Relaxed structures: F-43m BP(110) on I4/mmm Ca4Sb2O(001)

3 cells of BP(110) on 2 of Ca4Sb2O(001), with [001] along [010]; the film is strained by +3.4% and −2.5% in the plane and −0.4% along its normal. The learned potential PET-MAD placed the film on the substrate, for up to three pairs of terminations. DFT then relaxed up to 6 Å on each side of the interface, with the rest of the substrate held and the rest of the film rigid, and the same atoms of each slab alone.

The interface (42 B, 24 Ca, 6 O, 42 P and 12 Sb atoms), relaxed in r2SCAN+rVV10:
126
Lattice="4.679 0 0 0 9.358 0 0 0 57.6" pbc="T T F"
Ca 0 0 6.603
Ca 0 4.679 6.603
Sb 2.336 2.341 6.839
Sb 2.336 7.02 6.839
Ca 0.001 2.338 9.13
O 0 4.677 9.072
Ca 2.338 4.676 9.129
Ca 0.001 7.017 9.13
O 0 9.356 9.072
Ca 2.338 9.355 9.129
Sb 2.339 2.339 11.397
Sb 2.339 7.019 11.397
Ca 0 0 11.819
Ca 0 4.679 11.819
Ca 2.339 2.339 14.573
Ca 2.339 7.019 14.573
Sb 0 0 14.995
Sb 0 4.679 14.995
Ca 2.339 0 17.259
Ca 0 2.339 17.259
O 2.339 2.339 17.259
Ca 2.339 4.679 17.259
Ca 0 7.019 17.259
O 2.339 7.019 17.259
Sb 0 0 19.523
Sb 0 4.679 19.523
Ca 2.339 2.339 19.945
Ca 2.339 7.019 19.945
Ca 0 0 22.699
Ca 0 4.679 22.699
Sb 2.339 2.339 23.121
Sb 2.339 7.019 23.121
O 4.675 0.001 25.202
Ca 2.328 0.001 25.266
Ca 0.001 2.349 25.338
Ca 0.001 7.01 25.333
Ca 2.327 4.679 25.416
O 4.666 4.68 25.355
Sb 2.353 7.126 27.646
Sb 2.355 2.235 27.652
Ca 4.59 9.355 27.7
Ca 4.621 4.686 28.01
P 0.733 0.012 30.233
B 1.797 1.614 30.26
P 0.636 3.144 30.259
P 0.633 6.237 30.259
B 1.794 7.768 30.266
B 1.623 4.691 30.672
B 4.215 0.012 31.808
P 3.052 1.575 31.758
P 3.053 7.807 31.76
B 4.192 3.126 31.882
P 3.078 4.691 31.865
B 4.192 6.256 31.883
P 0.684 0.013 33.402
B 1.867 1.564 33.384
P 0.69 3.12 33.434
B 1.843 4.691 33.445
P 0.69 6.262 33.435
B 1.866 7.819 33.385
B 4.213 0.012 35.008
P 3.03 1.567 34.995
B 4.208 3.124 35.02
P 3.038 4.691 35.016
B 4.208 6.258 35.02
P 3.03 7.816 34.995
P 0.69 0.012 36.605
B 1.868 1.572 36.605
P 0.69 3.132 36.605
B 1.868 4.691 36.605
P 0.69 6.251 36.605
B 1.868 7.81 36.605
B 4.208 0.012 38.199
P 3.03 1.572 38.199
B 4.208 3.131 38.199
P 3.03 4.691 38.199
B 4.208 6.251 38.199
P 3.03 7.811 38.199
P 0.69 0.012 39.793
B 1.868 1.572 39.794
P 0.69 3.132 39.793
B 1.868 4.691 39.794
P 0.69 6.251 39.793
B 1.868 7.81 39.794
B 4.208 0.012 41.388
P 3.03 1.572 41.388
B 4.208 3.131 41.388
P 3.03 4.691 41.388
B 4.208 6.251 41.388
P 3.03 7.811 41.388
P 0.69 0.012 42.982
B 1.868 1.572 42.982
P 0.69 3.132 42.982
B 1.868 4.691 42.982
P 0.69 6.251 42.982
B 1.868 7.81 42.982
B 4.208 0.012 44.576
P 3.03 1.572 44.576
B 4.208 3.131 44.576
P 3.03 4.691 44.576
B 4.208 6.251 44.576
P 3.03 7.811 44.576
P 0.69 0.012 46.17
B 1.868 1.572 46.17
P 0.69 3.132 46.17
B 1.868 4.691 46.17
P 0.69 6.251 46.17
B 1.868 7.81 46.17
B 4.205 0.011 47.756
P 3.028 1.571 47.762
B 4.205 3.13 47.756
P 3.028 4.69 47.762
B 4.205 6.249 47.756
P 3.028 7.809 47.762
P 0.734 0.011 49.358
B 1.873 1.57 49.368
P 0.734 3.131 49.358
B 1.873 4.689 49.368
P 0.734 6.25 49.358
B 1.873 7.808 49.368
B 3.979 0.009 50.588
B 3.979 3.128 50.588
B 3.979 6.247 50.588
P 3.01 1.568 51.054
P 3.01 4.687 51.054
P 3.01 7.806 51.054

The strained slab of F-43m BP(110) alone (42 B and 42 P atoms), relaxed in r2SCAN+rVV10:
84
Lattice="4.679 0 0 0 9.358 0 0 0 34.56" pbc="T T F"
P 0.637 0.015 6.819
P 0.637 3.135 6.819
P 0.637 6.254 6.819
B 1.604 1.575 7.286
B 1.604 4.694 7.286
B 1.604 7.814 7.285
B 4.184 0.016 8.507
P 3.047 1.575 8.504
B 4.184 3.135 8.507
P 3.048 4.694 8.504
B 4.183 6.254 8.507
P 3.047 7.814 8.504
P 0.667 0.016 10.098
B 1.839 1.576 10.11
P 0.667 3.136 10.099
B 1.839 4.695 10.11
P 0.667 6.255 10.098
B 1.839 7.815 10.11
B 4.186 0.016 11.698
P 3.01 1.576 11.698
B 4.186 3.136 11.699
P 3.01 4.695 11.698
B 4.186 6.255 11.698
P 3.01 7.814 11.698
P 0.667 0.017 13.293
B 1.844 1.576 13.293
P 0.667 3.136 13.293
B 1.844 4.695 13.293
P 0.667 6.255 13.293
B 1.844 7.814 13.293
B 4.184 0.016 14.888
P 3.006 1.576 14.887
B 4.184 3.135 14.888
P 3.006 4.696 14.887
B 4.184 6.255 14.888
P 3.006 7.815 14.887
P 0.667 0.017 16.482
B 1.844 1.576 16.482
P 0.667 3.136 16.482
B 1.844 4.695 16.482
P 0.667 6.255 16.482
B 1.844 7.814 16.482
B 4.184 0.016 18.076
P 3.006 1.576 18.076
B 4.184 3.135 18.076
P 3.006 4.696 18.076
B 4.184 6.255 18.076
P 3.006 7.815 18.076
P 0.667 0.017 19.67
B 1.844 1.576 19.67
P 0.667 3.136 19.67
B 1.844 4.695 19.67
P 0.667 6.255 19.67
B 1.844 7.814 19.67
B 4.184 0.016 21.264
P 3.006 1.576 21.264
B 4.184 3.135 21.264
P 3.006 4.696 21.264
B 4.184 6.255 21.264
P 3.006 7.815 21.264
P 0.667 0.017 22.858
B 1.844 1.576 22.859
P 0.667 3.136 22.858
B 1.844 4.695 22.859
P 0.667 6.255 22.858
B 1.844 7.814 22.859
B 4.182 0.015 24.444
B 4.182 3.134 24.444
B 4.182 6.253 24.444
P 3.005 1.575 24.45
P 3.005 4.694 24.45
P 3.005 7.813 24.45
P 0.71 0.015 26.046
P 0.71 3.135 26.046
P 0.71 6.254 26.046
B 1.85 1.574 26.057
B 1.85 4.693 26.057
B 1.85 7.812 26.057
B 3.955 0.012 27.276
B 3.955 3.132 27.276
B 3.955 6.251 27.276
P 2.986 1.572 27.742
P 2.986 4.691 27.742
P 2.986 7.81 27.742
